Relaxed point defects in CuTa2Zn2N5 (Cmc21)

Each is one defect in a periodic cell, named by the atoms that it adds and removes. Nearby atoms may have rearranged, and its site needn't be the most stable one. Unless it was free, the lattice is the bulk crystal's, which may come from another functional.

One interstitial N atom (Cu8N41Ta16Zn16, charge -1), loosely relaxed in r2SCAN:
81
Lattice="-8.2394 -2.834 -5.3711 8.2394 2.834 -5.3711 8.2394 -8.502 0" pbc="T T T"
N 6.416 -6.494 -8.86
N 10.053 -6.494 -8.856
N 1.728 -3.684 -8.771
N 5.021 -9.457 -8.667
N 3.223 -6.607 -8.676
N 5.025 -3.777 -8.657
N -0.012 -0.963 -8.671
N 3.197 -0.951 -8.659
Cu 8.234 -7.372 -8.493
Ta -1.654 -1.858 -8.051
Zn 4.869 -7.559 -8.008
Zn 3.376 -4.737 -7.999
Ta 6.584 -4.697 -8.043
Ta 9.884 -4.695 -8.046
Cu -0.01 -4.573 -8.041
Ta 1.63 -1.858 -8.05
Zn 4.84 -1.911 -7.979
Zn 3.359 0.946 -8.007
N 8.223 -6.948 -6.574
N -1.744 -7.644 -6.104
N 1.735 -7.646 -6.106
N 6.436 -4.788 -6.089
N 10.008 -4.787 -6.092
N -1.774 -2.044 -6.09
N 1.745 -2.039 -6.088
N 6.476 0.815 -6.069
N 5.033 -7.558 -5.989
N -0.019 -4.772 -5.988
N -3.232 -4.733 -5.975
N 3.187 -4.732 -5.987
N 13.257 -4.746 -6.01
N -5.013 -1.902 -6.002
N 4.988 -1.885 -5.965
N 8.222 -1.901 -5.988
N 11.455 -1.888 -5.97
N 3.18 0.952 -5.99
Ta -1.653 -9.498 -5.427
Ta 1.647 -9.497 -5.423
N 8.225 -7.932 -5.426
Cu -0.002 -6.778 -5.358
Ta 6.609 -6.67 -5.363
Ta 9.84 -6.667 -5.365
Cu 8.218 -3.957 -5.397
Ta 6.575 -1.016 -5.361
Ta 9.872 -1.017 -5.362
Cu 8.222 1.707 -5.37
Zn 4.864 -9.444 -5.32
Zn -3.369 -6.618 -5.303
Zn 3.365 -6.615 -5.321
Zn 13.083 -6.61 -5.315
Ta -1.649 -3.862 -5.348
Ta 1.614 -3.86 -5.349
Zn -4.874 -3.775 -5.31
Zn 4.841 -3.784 -5.311
Zn 11.612 -3.791 -5.326
Cu -0.019 -1.387 -5.271
Zn 3.338 -0.932 -5.31
N 6.497 -6.467 -3.372
N 9.966 -6.467 -3.376
N -1.763 -3.717 -3.382
N 1.735 -3.713 -3.383
N 6.484 -0.853 -3.397
N 5.032 -9.457 -3.302
N -0.007 -6.635 -3.298
N 3.203 -6.615 -3.3
N 4.995 -3.768 -3.291
N 8.23 -3.746 -3.328
N 3.184 -0.944 -3.292
N -0.012 -0.998 -3.216
Zn 4.871 -7.559 -2.654
Cu -0.01 -4.597 -2.674
Ta 6.59 -4.644 -2.693
Ta 9.873 -4.645 -2.696
Ta -1.664 -1.883 -2.666
Ta 1.639 -1.881 -2.664
Cu 8.234 -7.386 -2.622
Zn 3.377 -4.75 -2.615
Zn 4.837 -1.894 -2.618
Zn 3.348 0.95 -2.649
N 1.733 -2.017 -0.696
N 8.238 -7.604 -0.627

One interstitial N atom (Cu8N41Ta16Zn16, charge -3), loosely relaxed in r2SCAN:
81
Lattice="-8.2394 -2.834 -5.3711 8.2394 2.834 -5.3711 8.2394 -8.502 0" pbc="T T T"
N 6.467 -6.564 -8.9
N 9.936 -6.556 -8.894
N 4.952 -3.776 -8.768
N 1.728 -3.639 -8.806
N 5.043 -9.444 -8.685
N 3.136 -6.642 -8.734
N 3.195 -0.951 -8.674
N -0.004 -0.917 -8.703
Ta 6.526 -4.718 -8.192
Zn 3.333 -4.77 -8.059
Ta 1.615 -1.827 -8.051
Zn 4.828 -7.549 -7.996
Cu 8.204 -7.397 -8.033
Zn 4.833 -1.928 -8.02
Ta -1.633 -1.816 -8.048
Zn 3.278 0.945 -7.956
Cu 0.016 -4.315 -7.85
N 6.297 -4.882 -6.317
N 10.087 -4.848 -6.311
N -1.727 -7.742 -6.195
N 1.712 -7.738 -6.182
N -1.77 -1.97 -6.082
N 1.752 -1.96 -6.085
N 8.238 -1.805 -6.05
N 6.469 0.837 -6.093
N 8.208 -7.613 -6.012
N 5.062 -7.52 -5.99
N 13.204 -4.759 -6.022
N -3.194 -4.742 -6.01
N 3.172 -4.714 -6.039
N -4.977 -1.925 -5.99
N 4.999 -1.869 -6.003
N 3.103 0.99 -5.951
N -0.01 -4.676 -5.834
Ta 1.634 -9.547 -5.478
Zn -3.312 -6.661 -5.418
Zn 3.352 -6.639 -5.437
Ta 1.657 -3.789 -5.356
Zn 4.878 -3.796 -5.39
Zn 11.555 -3.801 -5.376
Cu 8.291 -3.601 -5.446
Cu -0.015 -1.114 -5.419
Ta 6.571 -0.982 -5.377
Ta 9.907 -0.982 -5.397
Cu 8.221 1.708 -5.391
Zn 4.844 -9.369 -5.313
Cu -0.02 -6.845 -5.309
Ta 6.67 -6.585 -5.305
Ta 9.722 -6.558 -5.291
Zn 12.996 -6.602 -5.315
Zn -4.835 -3.781 -5.312
Ta -1.671 -3.792 -5.348
Zn 3.357 -0.865 -5.317
N 8.211 -5.208 -4.393
N 3.184 -6.586 -3.416
N 5.104 -3.801 -3.384
N -1.778 -3.667 -3.382
N 1.782 -3.661 -3.39
N 6.502 -0.804 -3.416
N 4.962 -9.502 -3.29
N 6.393 -6.667 -3.336
N 10.046 -6.666 -3.325
N -0.047 -6.57 -3.281
N -0.011 -1.005 -3.349
N 3.257 -0.994 -3.297
Ta 1.631 -7.534 -2.826
Ta 6.754 -4.683 -2.844
Ta 9.723 -4.68 -2.826
Zn 4.779 -7.583 -2.667
Cu 8.215 -7.485 -2.747
Zn 3.459 -4.753 -2.689
Cu 0.007 -4.552 -2.744
N 8.239 -3.41 -2.674
Zn 4.917 -1.947 -2.664
Ta -1.677 -1.831 -2.687
Ta 1.656 -1.834 -2.697
Zn 3.407 0.913 -2.638
N 8.227 -7.658 -0.659
N 3.222 -4.716 -0.673
N 1.752 -1.987 -0.73
Ta 6.574 -6.717 -0.112

One interstitial N atom (Cu8N41Ta16Zn16, charge +2, atomic moments summing to 0.9 μB), loosely relaxed in r2SCAN:
81
Lattice="-8.2394 -2.834 -5.3711 8.2394 2.834 -5.3711 8.2394 -8.502 0" pbc="T T T"
N 6.477 -6.49 -8.796
N 9.963 -6.493 -8.81
N 1.731 -3.709 -8.761
N 3.213 -6.624 -8.691
N 5.021 -3.768 -8.691
N 3.218 -0.952 -8.667
N -0.004 -0.927 -8.688
Cu 8.23 -7.368 -8.198
Ta 6.59 -4.655 -8.076
Ta 9.872 -4.652 -8.092
Cu -0.016 -4.601 -8.068
Ta -1.678 -1.853 -8.149
Ta 1.651 -1.864 -8.096
Zn 4.87 -7.558 -8.022
Zn 3.391 -4.751 -8.021
Zn 4.869 -1.897 -8.027
Zn 3.292 0.925 -7.987
N -1.767 -1.995 -6.18
N 1.726 -7.659 -6.125
N -1.728 -7.642 -6.104
N 8.246 -7.411 -6.137
N 6.487 -4.809 -6.101
N 9.98 -4.787 -6.122
N 1.687 -1.969 -6.116
N 6.516 0.875 -6.122
N 5.036 -7.542 -5.995
N -3.212 -4.725 -6.004
N -0.001 -4.722 -6.009
N 3.212 -4.707 -6.008
N 13.259 -4.704 -6.016
N -5.036 -1.881 -6.011
N 5.011 -1.874 -6.019
N 8.236 -1.895 -6.023
N 11.461 -1.887 -6.003
N 3.199 0.948 -5.977
Cu -0.078 -0.901 -5.884
Ta -1.663 -9.473 -5.39
Ta 1.636 -9.482 -5.4
Cu 0.009 -6.747 -5.37
Zn 3.365 -6.596 -5.355
Ta 6.59 -6.627 -5.389
Ta 9.89 -6.61 -5.405
Zn 13.091 -6.585 -5.358
Cu 8.235 -3.885 -5.395
Ta -1.648 -3.824 -5.427
Ta 1.644 -3.825 -5.409
Ta 6.591 -0.982 -5.441
Ta 9.886 -1.043 -5.352
Cu 8.233 1.763 -5.417
Zn 4.838 -9.419 -5.337
Zn -3.368 -6.607 -5.336
Zn 4.858 -3.752 -5.338
Zn 11.612 -3.774 -5.335
Zn -4.828 -3.739 -5.293
Zn 3.359 -0.939 -5.335
N -0.586 -0.594 -4.033
N -1.729 -3.622 -3.454
N 6.523 -0.854 -3.472
N 6.497 -6.469 -3.395
N 9.905 -6.529 -3.424
N 1.732 -3.665 -3.436
N 4.905 -9.458 -3.289
N -0.011 -6.575 -3.316
N 3.203 -6.603 -3.342
N 13.234 -6.605 -3.341
N 5.011 -3.779 -3.322
N 8.243 -3.76 -3.332
N 3.297 -0.962 -3.297
N 0.216 -0.903 -3.041
Zn 4.834 -7.549 -2.655
Cu 8.089 -7.47 -2.689
Ta 9.877 -4.675 -2.721
Cu 0.019 -4.561 -2.683
Ta 6.595 -4.631 -2.696
Zn 4.949 -1.907 -2.656
Ta -1.739 -1.82 -2.746
Zn 3.351 0.953 -2.656
Zn 3.392 -4.76 -2.646
Ta 1.845 -1.926 -2.578
N 8.221 -7.544 -0.663
N 1.773 -2.009 -0.616

One interstitial N atom (Cu8N41Ta16Zn16, charge -2, atomic moments summing to 0.9 μB), loosely relaxed in r2SCAN:
81
Lattice="-8.2394 -2.834 -5.3711 8.2394 2.834 -5.3711 8.2394 -8.502 0" pbc="T T T"
N 6.474 -6.541 -8.894
N 9.935 -6.537 -8.89
N 4.964 -3.787 -8.753
N 1.74 -3.634 -8.818
N 5.059 -9.437 -8.689
N 3.146 -6.659 -8.726
N 0.007 -0.915 -8.708
N 3.206 -0.948 -8.684
Ta 6.538 -4.71 -8.157
Cu 8.207 -7.39 -8.053
Zn 3.33 -4.773 -8.06
Ta -1.622 -1.816 -8.051
Ta 1.628 -1.824 -8.057
Zn 4.836 -7.554 -8.002
Zn 4.846 -1.922 -8.031
Zn 3.287 0.941 -7.972
Cu 0.014 -4.33 -7.876
N 6.383 -4.842 -6.251
N -1.694 -7.7 -6.199
N 1.668 -7.693 -6.192
N 10.017 -4.821 -6.242
N -1.765 -1.98 -6.084
N 1.751 -1.972 -6.09
N 6.475 0.853 -6.114
N 8.208 -7.616 -6.036
N 5.047 -7.519 -5.992
N -3.204 -4.738 -6.013
N 3.182 -4.717 -6.037
N 13.208 -4.742 -6.016
N -4.997 -1.906 -5.992
N 5.011 -1.872 -6.008
N 8.236 -1.863 -5.978
N 3.123 0.982 -5.962
N -0.01 -4.713 -5.887
Ta 1.625 -9.52 -5.477
Zn -3.321 -6.65 -5.408
Zn 3.348 -6.631 -5.416
Ta -1.665 -3.808 -5.365
Ta 1.65 -3.804 -5.374
Zn 4.873 -3.791 -5.387
Zn 11.557 -3.792 -5.367
Cu -0.012 -1.115 -5.409
Ta 6.57 -0.964 -5.389
Ta 9.906 -0.968 -5.405
Cu 8.222 1.732 -5.391
Zn 4.845 -9.381 -5.319
Cu -0.013 -6.78 -5.313
Ta 6.659 -6.606 -5.327
Ta 9.744 -6.593 -5.318
Zn 13.012 -6.597 -5.317
Zn -4.847 -3.772 -5.325
Zn 3.366 -0.881 -5.324
Cu 8.264 -3.644 -5.151
N 8.217 -5.354 -4.273
N 6.328 -6.659 -3.354
N 3.153 -6.599 -3.397
N 5.081 -3.829 -3.377
N -1.75 -3.675 -3.398
N 1.747 -3.672 -3.405
N 6.493 -0.798 -3.43
N 4.964 -9.501 -3.299
N 10.117 -6.658 -3.347
N -0.051 -6.57 -3.28
N -0.008 -0.971 -3.342
N 3.262 -1.002 -3.305
N 8.233 -3.373 -3.032
Ta 1.607 -7.534 -2.786
Cu 8.222 -7.427 -2.769
Ta 6.708 -4.72 -2.829
Ta 9.756 -4.717 -2.817
Zn 4.749 -7.599 -2.657
Zn 3.422 -4.756 -2.688
Cu 0.002 -4.568 -2.657
Zn 4.919 -1.958 -2.67
Ta -1.671 -1.832 -2.707
Ta 1.654 -1.836 -2.716
Zn 3.444 0.894 -2.635
N 8.223 -7.624 -0.676
N 3.219 -4.715 -0.666
N 1.744 -1.979 -0.749
Ta 6.574 -6.694 -0.109

One interstitial Cu atom (Cu9N40Ta16Zn16, charge +1), relaxed in r2SCAN:
81
Lattice="-8.2394 -2.834 -5.3711 8.2394 2.834 -5.3711 8.2394 -8.502 0" pbc="T T T"
N 9.995 -6.444 -8.752
N 1.747 -3.646 -8.799
N 5.022 -9.427 -8.695
N 3.225 -6.552 -8.723
N 6.485 -6.445 -8.749
N 5.016 -3.737 -8.723
N 3.205 -0.915 -8.702
N -0.004 -0.88 -8.622
Ta 6.6 -4.591 -8.095
Cu 0.004 -4.511 -8.095
Ta -1.654 -1.818 -8.069
Ta 1.648 -1.818 -8.072
Zn 4.844 -7.544 -8.049
Cu 8.238 -7.346 -8.035
Zn 3.389 -4.684 -8.045
Zn 4.844 -1.876 -8.032
Zn 3.375 0.961 -8.041
N -1.749 -7.609 -6.143
N 1.743 -7.608 -6.143
N -0.008 -4.715 -6.053
N 6.498 -4.742 -6.137
N 9.985 -4.74 -6.139
N -1.738 -1.978 -6.104
N 1.735 -1.974 -6.106
N 6.509 0.829 -6.136
N 5.003 -7.546 -6.041
N 8.245 -7.51 -5.963
N -3.246 -4.692 -6.031
N 3.226 -4.698 -6.038
N 13.28 -4.694 -6.005
N -5.037 -1.855 -6.007
N 5.016 -1.856 -6.024
N 8.236 -1.881 -6.024
N 3.255 0.971 -6.033
N 0 -10.261 -5.786
Ta 6.553 -6.592 -5.491
Ta 9.936 -6.589 -5.488
Cu -0.002 -1.029 -5.458
Zn 4.88 -9.419 -5.353
Cu -0.007 -6.723 -5.421
Zn -3.393 -6.563 -5.355
Zn 3.384 -6.567 -5.357
Cu 8.24 -3.872 -5.397
Ta -1.655 -3.83 -5.435
Ta 1.641 -3.828 -5.439
Zn 4.848 -3.728 -5.355
Zn 11.621 -3.728 -5.367
Ta 6.593 -0.994 -5.387
Ta 9.878 -0.992 -5.391
Zn 3.37 -0.908 -5.355
Ta -1.692 -9.401 -5.342
Ta 1.693 -9.401 -5.344
Zn 13.136 -6.586 -5.343
Zn -4.889 -3.746 -5.349
Cu 8.241 1.518 -5.174
N 6.394 -6.421 -3.508
N 10.097 -6.415 -3.507
N -1.743 -3.729 -3.469
N 1.742 -3.726 -3.474
Cu 8.246 -6.772 -3.385
N 0.009 -6.561 -3.373
N -0.002 -1.084 -3.39
N 6.491 -0.813 -3.423
N 5.03 -9.439 -3.337
N 3.249 -6.582 -3.347
N 5.018 -3.721 -3.343
N 8.241 -3.688 -3.339
N 3.206 -0.928 -3.339
Zn 4.877 -7.556 -2.654
Ta 1.656 -7.426 -2.726
Zn 3.396 -4.712 -2.671
Cu 0.002 -4.578 -2.694
Ta 6.59 -4.592 -2.732
Ta 9.894 -4.586 -2.732
Ta -1.691 -1.919 -2.744
Ta 1.691 -1.916 -2.747
Zn 4.865 -1.849 -2.666
Zn 3.367 0.95 -2.653
Cu 8.234 -8.499 -1.865
N 1.73 -2.003 -0.767
N 3.216 -4.688 -0.662

One interstitial Zn atom (Cu8N40Ta16Zn17, charge +2), loosely relaxed in r2SCAN:
81
Lattice="-8.2394 -2.834 -5.3711 8.2394 2.834 -5.3711 8.2394 -8.502 0" pbc="T T T"
N 6.511 -6.439 -8.78
N 9.972 -6.437 -8.778
N 1.741 -3.628 -8.829
N 5.02 -9.414 -8.699
N 3.224 -6.558 -8.74
N 5.018 -3.735 -8.734
N 3.191 -0.903 -8.703
N -0.01 -0.849 -8.45
Zn 4.867 -7.518 -8.065
Zn 3.388 -4.683 -8.062
Ta 6.606 -4.588 -8.111
Cu 0.003 -4.521 -8.113
Zn 4.838 -1.873 -8.056
Zn 3.353 0.979 -8.05
Cu 8.24 -7.296 -8.021
Ta -1.686 -1.824 -8.027
Ta 1.667 -1.827 -8.03
N -1.773 -7.566 -6.16
N 1.762 -7.569 -6.154
N 6.591 0.893 -6.184
N -0.018 -4.71 -6.082
N 3.236 -4.689 -6.056
N 6.51 -4.74 -6.147
N 9.986 -4.736 -6.144
N -1.758 -1.987 -6.057
N 1.75 -1.985 -6.06
N 5.025 -7.528 -6.046
N -3.278 -4.672 -6.047
N 13.285 -4.665 -6.025
N 8.234 -1.861 -6.037
N -5.056 -1.832 -6.028
N 5.024 -1.831 -6.047
N 3.262 0.999 -6.029
N 8.258 -7.509 -5.941
Ta 6.573 -6.581 -5.488
Ta 9.936 -6.574 -5.48
Cu -0.003 -1.072 -5.481
Ta -1.686 -9.361 -5.384
Ta 1.677 -9.364 -5.381
Zn 4.85 -9.401 -5.365
Cu -0.01 -6.705 -5.447
Zn 3.397 -6.555 -5.366
Zn 13.156 -6.556 -5.356
Zn -3.408 -6.542 -5.364
Ta -1.669 -3.851 -5.433
Ta 1.64 -3.853 -5.439
Cu 8.243 -3.856 -5.426
Zn -4.914 -3.721 -5.36
Zn 4.858 -3.712 -5.388
Zn 11.621 -3.709 -5.382
Ta 6.597 -0.963 -5.42
Ta 9.871 -0.958 -5.424
Zn 3.388 -0.888 -5.369
Cu 8.221 1.324 -4.843
N 6.52 -6.45 -3.492
N 9.976 -6.446 -3.487
N -1.737 -3.726 -3.467
N 1.737 -3.734 -3.475
N 6.492 -0.794 -3.452
N 0.014 -6.559 -3.392
N 3.259 -6.577 -3.356
N 5.029 -3.723 -3.373
N 8.246 -3.72 -3.366
N 0 -0.92 -3.363
N 5.015 -9.422 -3.343
N 3.218 -0.911 -3.35
Zn 8.246 -7.34 -3.13
Ta 6.594 -4.593 -2.75
Ta -1.691 -1.892 -2.813
Ta 1.693 -1.898 -2.825
Zn 4.882 -7.534 -2.664
Ta 1.66 -7.421 -2.737
Zn 3.406 -4.706 -2.684
Cu 0.001 -4.582 -2.721
Ta 9.898 -4.589 -2.745
Zn 4.873 -1.851 -2.685
Zn 3.362 0.973 -2.668
Cu 0.021 -0.457 -1.427
N 1.638 -1.937 -0.823
N 8.234 -7.259 -0.68
N 3.203 -4.665 -0.68

One interstitial Ta atom (Cu8N40Ta17Zn16, charge +5), loosely relaxed in r2SCAN:
81
Lattice="-8.2394 -2.834 -5.3711 8.2394 2.834 -5.3711 8.2394 -8.502 0" pbc="T T T"
Cu 8.29 -7.63 -8.869
N 6.491 -6.618 -8.836
N 9.938 -6.441 -8.752
N 1.754 -3.703 -8.82
Zn 4.645 -7.679 -8.731
N 3.156 -6.501 -8.72
Ta 6.591 -4.499 -8.681
N 4.939 -3.625 -8.744
N 0.005 -1.073 -8.719
N 3.224 -0.893 -8.683
N 5.012 -9.538 -8.636
Cu 0.046 -4.632 -8.103
Ta -1.636 -1.939 -8.086
Ta 1.688 -1.89 -8.101
Ta 1.642 -7.432 -8.023
Zn 3.404 -4.671 -7.979
Ta 9.817 -4.591 -8.043
Zn 4.863 -1.817 -7.97
Zn 3.11 0.892 -7.925
Ta 6.67 -6.737 -6.784
N 6.629 -4.871 -6.627
N 1.847 -7.574 -6.071
N 9.863 -4.843 -6.08
N -1.704 -1.98 -6.101
N 1.774 -2.016 -6.127
N -3.195 -4.685 -6.049
N 0.048 -4.693 -6.042
N 3.321 -4.739 -5.973
N -4.989 -1.88 -5.955
N 5.021 -1.944 -5.977
N 8.242 -1.939 -6.027
N 6.46 0.76 -5.993
N 3.115 0.931 -5.953
N 13.149 -4.812 -5.765
N 0.089 -10.474 -5.738
N -1.694 -7.589 -5.733
Cu 0.063 -1.108 -5.726
N 5.334 -7.477 -5.572
N 8.09 -7.537 -5.636
Zn 4.872 -9.502 -5.459
Cu 8.244 1.551 -5.477
Ta 1.737 -9.409 -5.363
Cu 0.148 -6.659 -5.415
Zn -3.534 -6.501 -5.379
Zn 5.022 -3.858 -5.376
Cu 8.1 -3.893 -5.405
Ta -1.615 -3.838 -5.413
Ta 1.714 -3.848 -5.407
Zn 11.416 -3.697 -5.374
Ta 9.861 -0.991 -5.412
Zn 13.052 -6.785 -5.308
Ta 9.834 -6.622 -5.284
Zn -4.844 -3.782 -5.317
Ta 6.6 -1.116 -5.325
Zn 3.377 -0.985 -5.327
Zn 3.516 -6.571 -5.25
Ta 6.722 -7.918 -4.071
N 0.067 -6.383 -3.377
N -1.74 -3.67 -3.445
N 1.736 -3.613 -3.446
N 6.519 -0.941 -3.366
N 5.335 -9.229 -3.326
N 10.039 -6.444 -3.346
N 5.094 -3.865 -3.318
N 8.183 -3.849 -3.32
N 3.199 -0.97 -3.312
N -0.107 -0.794 -3.276
N 3.193 -6.601 -3.246
N 6.617 -6.552 -2.709
Zn 3.368 -4.677 -2.696
Cu 0.032 -4.449 -2.664
Zn 4.848 -1.942 -2.684
Ta 1.613 -1.807 -2.709
Ta -1.594 -1.968 -2.553
Zn 3.368 0.872 -2.601
Ta 6.614 -4.586 -2.452
Zn 4.585 -7.568 -2.326
Cu 8.64 -7.399 -2.309
N 1.782 -1.978 -0.756
N 3.187 -4.702 -0.691
Ta 6.575 -6.727 -0.14

One interstitial Ta atom (Cu8N40Ta17Zn16, charge +4, atomic moments summing to 0.8 μB), loosely relaxed in r2SCAN:
81
Lattice="-8.2394 -2.834 -5.3711 8.2394 2.834 -5.3711 8.2394 -8.502 0" pbc="T T T"
Cu 8.295 -7.61 -8.864
N 6.479 -6.613 -8.811
N 9.958 -6.45 -8.765
N 1.748 -3.678 -8.812
Zn 4.643 -7.672 -8.666
N 3.149 -6.497 -8.719
N 4.932 -3.623 -8.741
N -0.004 -1.056 -8.702
N 3.227 -0.872 -8.685
N 5.016 -9.535 -8.638
Ta 6.579 -4.505 -8.638
Cu 0.039 -4.625 -8.097
Ta 9.819 -4.602 -8.058
Ta -1.636 -1.935 -8.074
Ta 1.692 -1.858 -8.096
Zn 3.393 -4.664 -7.982
Zn 4.86 -1.807 -7.972
Zn 3.268 0.965 -7.982
Ta 6.676 -6.74 -6.749
N 6.599 -4.859 -6.598
N 1.833 -7.577 -6.079
N 9.871 -4.843 -6.095
N -3.197 -4.685 -6.051
N -1.71 -1.981 -6.089
N 1.783 -2.014 -6.128
N 0.046 -4.698 -6.04
N 3.318 -4.741 -5.975
N -4.999 -1.889 -5.971
N 5.025 -1.94 -5.975
N 8.243 -1.941 -6.011
N 6.463 0.774 -6.015
N 3.134 0.938 -5.985
N 13.143 -4.804 -5.778
N 0.072 -10.474 -5.737
N -1.705 -7.59 -5.737
Cu 0.068 -1.139 -5.655
N 8.111 -7.55 -5.634
N 5.301 -7.502 -5.607
Cu 8.244 1.565 -5.467
Zn 4.848 -9.505 -5.422
Ta 1.729 -9.414 -5.375
Cu 0.13 -6.669 -5.409
Zn -3.528 -6.503 -5.377
Zn 5.031 -3.863 -5.384
Cu 8.093 -3.907 -5.401
Ta -1.616 -3.84 -5.409
Ta 1.713 -3.848 -5.411
Zn 11.428 -3.705 -5.377
Ta 9.862 -0.986 -5.406
Zn 13.061 -6.771 -5.307
Zn 3.516 -6.581 -5.263
Ta 9.847 -6.633 -5.309
Zn -4.851 -3.786 -5.32
Ta 6.6 -1.096 -5.335
Zn 3.378 -0.97 -5.333
Ta 6.722 -7.934 -4.062
N 1.737 -3.628 -3.455
N 0.054 -6.396 -3.37
N 10.06 -6.443 -3.367
N -1.739 -3.672 -3.444
N 6.517 -0.93 -3.373
N 5.239 -9.282 -3.325
N 3.189 -6.598 -3.257
N 5.091 -3.869 -3.315
N 8.179 -3.854 -3.321
N 3.198 -0.979 -3.32
N -0.062 -0.779 -3.305
N 6.608 -6.564 -2.695
Zn 3.364 -4.682 -2.696
Ta 9.878 -4.608 -2.661
Cu 0.03 -4.454 -2.651
Zn 4.847 -1.946 -2.688
Ta 1.605 -1.818 -2.715
Ta -1.58 -1.947 -2.577
Zn 3.371 0.86 -2.609
Ta 6.609 -4.603 -2.454
Zn 4.588 -7.586 -2.355
Cu 8.677 -7.394 -2.311
N 1.775 -1.98 -0.756
N 3.186 -4.701 -0.685
Ta 6.563 -6.728 -0.131

N in place of one Cu atom (Cu7N41Ta16Zn16, charge +2), loosely relaxed in r2SCAN:
80
Lattice="-8.2394 -2.834 -5.3711 8.2394 2.834 -5.3711 8.2394 -8.502 0" pbc="T T T"
N 10.019 -6.48 -8.784
N 6.374 -6.433 -8.847
N 1.74 -3.694 -8.818
N 0.018 -1.029 -8.751
N 5.025 -9.449 -8.693
N 3.19 -6.608 -8.685
N 5.004 -3.739 -8.699
N 3.228 -0.928 -8.69
Zn 4.85 -7.565 -8.058
Ta 6.56 -4.652 -8.114
Ta 9.895 -4.664 -8.087
Ta -1.643 -1.868 -8.112
Ta 1.674 -1.87 -8.112
Zn 3.371 -4.723 -8.035
Cu 0.013 -4.59 -8.048
Zn 4.882 -1.869 -8.032
Zn 3.381 0.951 -8.043
N 8.168 -7.623 -7.441
N 8.288 -7.709 -6.242
N -1.753 -7.651 -6.15
N 1.714 -7.658 -6.1
N 6.509 -4.866 -6.114
N 9.974 -4.87 -6.092
N -1.699 -1.964 -6.134
N 1.715 -1.968 -6.132
N 6.547 0.844 -6.113
N 4.997 -7.529 -6.005
N -3.225 -4.702 -6.016
N -0.002 -4.731 -6.004
N 3.22 -4.709 -6.016
N 13.253 -4.716 -6.021
N -5.025 -1.871 -6.002
N 5.024 -1.879 -6.016
N 8.238 -1.942 -5.999
N 11.454 -1.883 -6.016
N 3.249 0.971 -5.991
Ta -1.665 -9.474 -5.403
Ta 1.645 -9.49 -5.369
Cu -0.043 -6.745 -5.385
Ta 6.544 -6.665 -5.404
Ta 9.954 -6.661 -5.36
Cu 8.232 -3.967 -5.413
Ta -1.649 -3.82 -5.412
Ta 1.644 -3.821 -5.411
Ta 6.604 -1.004 -5.412
Ta 9.878 -1.002 -5.413
Cu 8.233 1.851 -5.386
Zn 4.87 -9.451 -5.343
Zn -3.386 -6.581 -5.349
Zn 3.315 -6.581 -5.335
Zn 13.173 -6.596 -5.34
Zn -4.879 -3.763 -5.34
Zn 4.847 -3.745 -5.342
Zn 11.626 -3.744 -5.326
Zn 3.376 -0.955 -5.339
Cu 0.014 -1.256 -5.233
N 6.491 -6.516 -3.478
N 10.009 -6.51 -3.432
N -1.715 -3.66 -3.443
N 1.728 -3.661 -3.444
N 6.514 -0.859 -3.444
N 5.039 -9.443 -3.326
N 0 -6.62 -3.319
N 3.218 -6.596 -3.319
N 5.021 -3.773 -3.334
N 8.237 -3.773 -3.341
N 0.01 -0.885 -3.293
N 3.221 -0.947 -3.325
Cu 8.259 -7.361 -2.776
Zn 4.858 -7.565 -2.658
Zn 3.365 -4.714 -2.657
Ta 6.59 -4.664 -2.735
Ta 9.87 -4.662 -2.694
Cu 0.007 -4.583 -2.68
Zn 4.875 -1.892 -2.658
Ta -1.634 -1.835 -2.714
Ta 1.654 -1.838 -2.707
Zn 3.397 0.918 -2.635
N 8.24 -7.52 -0.67
N 1.706 -1.987 -0.737

N in place of one Cu atom (Cu7N41Ta16Zn16, charge -2), loosely relaxed in r2SCAN:
80
Lattice="-8.2394 -2.834 -5.3711 8.2394 2.834 -5.3711 8.2394 -8.502 0" pbc="T T T"
N 6.356 -6.428 -8.937
N 1.758 -3.697 -8.815
N -0.006 -1.104 -8.752
N 3.231 -6.609 -8.724
N 5.038 -3.748 -8.695
N 3.198 -0.941 -8.717
Zn 4.91 -7.554 -8.069
Ta 6.598 -4.698 -8.094
Ta 9.902 -4.692 -8.102
Cu 0.001 -4.577 -8.106
Ta -1.649 -1.869 -8.097
Ta 1.636 -1.868 -8.092
Zn 3.342 0.959 -8.067
Zn 3.403 -4.74 -8.047
Zn 4.842 -1.889 -8.03
N 8.234 -6.907 -6.676
N -1.739 -7.621 -6.169
N 1.756 -7.622 -6.166
N 5.049 -7.55 -6.051
N 6.45 -4.767 -6.132
N 10.024 -4.764 -6.139
N 13.265 -4.734 -6.072
N -1.762 -2.041 -6.125
N 1.75 -2.037 -6.119
N -4.995 -1.89 -6.063
N 6.48 0.825 -6.12
N 3.186 0.959 -6.053
N -0.009 -4.755 -6.044
N -3.224 -4.722 -6.025
N 3.198 -4.722 -6.033
N 4.995 -1.871 -6.013
N 8.232 -1.88 -6.042
N 11.467 -1.873 -6.01
Ta 1.678 -9.467 -5.453
N 8.238 -7.921 -5.529
Ta 9.827 -6.659 -5.452
Cu 8.239 -3.941 -5.452
Zn 4.875 -9.428 -5.368
Cu 0.009 -6.766 -5.424
Ta 6.646 -6.663 -5.445
Zn 3.393 -6.606 -5.364
Zn 13.082 -6.595 -5.374
Ta -1.639 -3.856 -5.391
Ta 1.624 -3.856 -5.389
Zn -4.865 -3.754 -5.356
Zn 4.854 -3.776 -5.366
Zn 11.627 -3.783 -5.37
Ta 6.582 -1.003 -5.409
Ta 9.882 -1.003 -5.406
Zn 3.342 -0.914 -5.359
Cu 8.234 1.743 -5.411
Zn -3.355 -6.605 -5.336
Cu -0.013 -1.369 -5.314
N 1.898 -9.26 -3.564
N 5.047 -9.449 -3.35
N 0.008 -6.644 -3.362
N 13.269 -6.621 -3.362
N 6.53 -6.47 -3.435
N 9.954 -6.472 -3.444
N -1.748 -3.705 -3.425
N 1.739 -3.698 -3.422
N 8.241 -3.739 -3.38
N 6.477 -0.866 -3.445
N 3.221 -6.584 -3.347
N 5.001 -3.766 -3.346
N -0.002 -0.968 -3.257
N 3.193 -0.937 -3.34
Ta 6.601 -4.645 -2.754
Ta 9.882 -4.649 -2.753
Zn 4.885 -7.544 -2.717
Zn 3.383 -4.734 -2.654
Cu -0.001 -4.607 -2.733
Ta -1.652 -1.866 -2.713
Ta 1.646 -1.863 -2.709
Zn 4.843 -1.896 -2.669
Zn 3.349 0.967 -2.709
Cu 8.242 -7.359 -2.585
N 1.746 -2.006 -0.746
N 8.251 -7.581 -0.563
Ta 6.58 -6.636 -0.084
